Relaxed surfaces of DyAl3C3 (R3m)

Miller indices refer to the conventional cell with roughly a = 3.4 Å, c = 25.6 Å. A slab's termination, or an adsorbate's site, needn't be the most stable one. Unless it was free, the lattice is the bulk crystal's, which may come from another functional.

A (0001) slab (6 Al, 6 C and 2 Dy atoms), relaxed in r2SCAN+rVV10 with the first 6 atoms held:
14
Lattice="3.4169 0 0 -1.7084 2.9591 0 0 0 30.8847" pbc="T T F"
Dy 0 0 12.22
C 0 1.973 14.006
Al 1.708 0.986 14.558
Al 0 1.973 16.327
C 1.708 0.986 16.601
Al 1.708 0.986 18.588
Al 0 0 7.704
C 0 1.973 7.923
Al 0 1.973 9.923
C 1.708 0.986 10.82
C 0 0 19.467
Dy 0 1.973 20.875
C 1.708 0.986 22.772
Al 0 0 23.204

A (11-20) slab (18 Al, 18 C and 6 Dy atoms), relaxed in r2SCAN+rVV10:
42
Lattice="5.9182 0 0 1.9727 8.6567 0 0 0 23.8822" pbc="T T F"
Dy 5.92 8.527 7.635
Al 1.867 2.348 7.722
C 1.911 4.294 7.689
C 5.891 1.843 7.772
Al 5.913 3.896 7.843
C 4.038 7.154 7.802
Al 2.338 6.165 7.878
Dy 2.945 8.643 9.249
C 2.956 1.656 9.307
C 6.916 7.143 9.283
Al 4.891 2.23 9.434
Al 2.933 3.998 9.394
C 4.87 4.294 9.437
Al 4.941 6.287 9.379
C 5.888 1.69 11.139
Al 1.926 2.23 11.071
Al 5.893 4.017 11.116
C 1.939 4.281 11.079
Al 1.997 6.289 11.065
C 3.948 7.123 11.122
Dy 5.898 8.55 11.109
C 2.929 1.69 12.743
Al 4.885 2.23 12.811
Al 2.934 4.017 12.766
C 4.899 4.281 12.803
Al 4.956 6.289 12.817
C 6.907 7.123 12.76
Dy 2.939 8.55 12.774
Al 1.932 2.23 14.448
C 1.911 4.294 14.445
Al 5.892 3.998 14.488
Al 1.982 6.287 14.503
C 5.915 1.656 14.575
C 3.956 7.143 14.6
Dy 5.904 8.643 14.634
Al 2.954 3.896 16.039
Al 5.297 6.165 16.005
C 2.932 1.843 16.11
C 6.997 7.154 16.081
Al 4.826 2.348 16.16
C 4.87 4.294 16.193
Dy 2.961 8.527 16.247

A (10-14) slab (12 Al, 12 C and 4 Dy atoms), relaxed in r2SCAN+rVV10 with the first 14 atoms held:
28
Lattice="3.4169 0 0 0 9.5134 0 0 0 25.0891" pbc="T T F"
Al 0 1.2 10.403
Al 1.708 3.666 10.363
C 0 4.85 10.907
C 1.708 1.858 11.187
Dy 1.708 6.568 11.208
C 0 8.601 11.365
Al 1.708 0 12.034
Al 1.708 2.427 13.095
Al 0 4.894 13.055
C 1.708 6.077 13.6
C 0 3.085 13.879
Dy 0 7.795 13.901
C 1.708 0.315 14.058
Al 0 1.227 14.726
Al 1.708 9.306 7.906
Al 0 2.572 7.98
C 1.708 3.631 8.2
C 0 0.63 8.364
Dy 0 5.417 8.459
C 1.708 7.437 8.664
Al 0 8.227 9.414
Al 0 3.791 15.744
Al 1.708 6.204 15.956
C 0 7.442 16.235
C 1.708 4.317 16.488
Dy 1.708 9.057 16.662
C 0 1.56 16.758
Al 1.708 2.527 17.185

A (10-17) slab (15 Al, 15 C and 5 Dy atoms), relaxed in r2SCAN+rVV10 with the first 14 atoms held:
35
Lattice="3.4169 0 0 -1.7084 11.073 0 0 0 26.5084" pbc="T T F"
C 1.708 3.17 11.431
Al 1.708 9.213 11.658
Dy 0 1.16 11.773
Al 0 4.217 11.857
C 0 10.493 11.898
Al 0 6.83 12.297
C 1.708 7.659 12.897
C 0 5.015 13.744
Al 0 11.058 13.971
Dy 1.708 3.005 14.086
C 0 1.265 14.212
Al 1.708 6.062 14.171
Al 1.708 8.675 14.61
C 0 9.504 15.211
Al 0 3.104 7.949
C 1.708 3.844 8.278
C 0 1.292 9.204
Dy 0 10.462 9.351
Al 1.708 2.314 9.612
C 1.708 8.652 9.61
Al 0 7.569 9.65
Al 1.708 5.013 9.847
C 0 5.828 10.544
C 1.708 6.873 16.121
Dy 0 4.921 16.31
Al 0 1.878 16.401
Al 0 7.958 16.525
C 1.708 3.134 16.563
Al 0 10.65 16.831
C 0 0.236 17.477
Al 1.708 3.887 18.447
C 0 8.669 18.468
Al 1.708 9.747 18.584
C 0 4.967 18.772
Dy 1.708 6.755 18.793

A (11-20) slab (54 Al, 54 C and 18 Dy atoms), relaxed in r2SCAN+rVV10:
126
Lattice="11.7135 0 0 -0.2472 13.1213 0 0 0 27.2991" pbc="T T F"
C 4.493 1.466 7.702
Dy 10.299 1.477 7.693
Al 3.087 0.083 7.783
C 1.375 1.113 7.783
C 8.045 1.984 7.837
Al 2.863 2.488 7.837
Al 6.122 2.529 7.931
Al 8.022 0.52 9.217
C 2.449 3.674 9.327
Dy 0.347 12.321 9.252
Al 5.008 0.567 9.425
Al 0.906 2.119 9.425
C 10.984 3.298 9.439
Dy 8.327 3.665 9.375
C 5.912 4.034 9.401
C 3.075 12.043 9.365
C 9.787 12.949 9.35
Al 0.774 4.63 9.497
Al 4.862 11.144 9.546
C 6.25 12.448 9.483
Al 4.058 4.738 9.685
Al 9.762 11.444 10.856
C 0.446 5.826 10.998
Dy 2.372 10.234 10.957
C 0.015 10.714 11.043
Al 2.989 0.054 11.073
C 1.272 1.135 11.133
Dy 10.232 1.365 11.15
C 4.464 1.471 11.125
Al 2.887 2.656 11.114
Al 5.988 2.774 11.139
Al 10.614 4.33 11.149
Dy 6.365 5.761 11.058
C 3.912 6.166 11.081
C 4.963 9.902 11.071
Al 6.86 11.669 11.138
C 7.926 1.95 11.184
C 9 5.519 11.218
Al 10.511 6.86 11.237
Al 6.749 9.08 11.193
C 8.226 10.273 11.163
Al 2.057 6.872 11.352
Dy 4.378 8.001 12.616
C 1.934 8.445 12.642
Al -0.001 9.349 12.623
C 6.954 7.722 12.712
Al 4.733 11.042 12.734
C 2.959 12.05 12.726
Dy 0.27 12.342 12.747
Al 4.973 0.587 12.812
C 2.471 3.616 12.779
C 5.93 4.119 12.802
Al 0.896 4.82 12.818
Al 3.966 4.954 12.822
C 10.205 8.025 12.766
Al 8.733 9.335 12.787
Al 7.977 0.626 12.88
Al 0.967 2.223 12.853
C 11 3.362 12.87
Dy 8.297 3.609 12.887
Al 8.639 6.633 12.872
C 6.227 12.438 12.868
C 9.643 12.864 12.856
Al 2.906 0.073 14.427
C 0.494 5.877 14.431
C 3.91 6.303 14.444
Al 1.997 7.186 14.419
Al 6.701 8.783 14.446
C 5.02 9.922 14.429
Dy 2.317 10.17 14.412
C 4.472 1.464 14.533
Al 3 2.775 14.512
Al 10.707 7.148 14.488
C 8.204 10.177 14.52
C -0.051 10.679 14.497
Al 6.63 11.38 14.481
Al 9.699 11.515 14.477
C 1.221 1.162 14.587
Al 10.714 4.481 14.565
C 8.939 5.489 14.574
Dy 6.25 5.781 14.552
Dy 10.358 1.44 14.684
C 7.915 1.884 14.657
Al 5.98 2.788 14.676
Al 8.037 0.311 15.947
Al 4.778 0.299 16.062
Al 1.016 2.519 16.106
C 2.493 3.713 16.136
Dy 4.252 7.925 16.149
C 1.946 8.51 16.115
C 3.02 12.079 16.081
C 10.943 3.342 16.229
Al 1.127 5.109 16.161
Al 8.722 6.615 16.226
C 7.006 7.696 16.166
C 10.198 8.032 16.174
Al 8.62 9.217 16.186
Al 0.008 9.335 16.16
Al 4.634 10.891 16.15
Dy 0.385 12.322 16.241
C 9.645 12.727 16.218
Dy 8.353 3.673 16.342
C 5.995 4.153 16.256
C 6.179 12.386 16.301
Al 4.029 4.883 16.443
Al 9.791 11.299 17.614
Al 10.842 4.584 17.754
C 0.517 5.887 17.816
Al 6.507 11.19 17.802
C 9.056 5.482 17.935
C 4.054 6.388 17.949
Al 10.741 7.128 17.874
Al 6.639 8.68 17.874
C 5.003 9.859 17.86
Dy 2.347 10.226 17.924
C -0.068 10.594 17.898
Dy 6.328 5.76 18.047
C 8.182 10.234 17.972
Al 2.041 7.081 18.082
Al 0.141 9.089 19.368
Al 8.82 6.644 19.516
C 7.108 7.674 19.516
C 2.064 8.545 19.462
Al 8.597 9.048 19.462
Dy 4.319 8.038 19.607
C 10.226 8.026 19.597
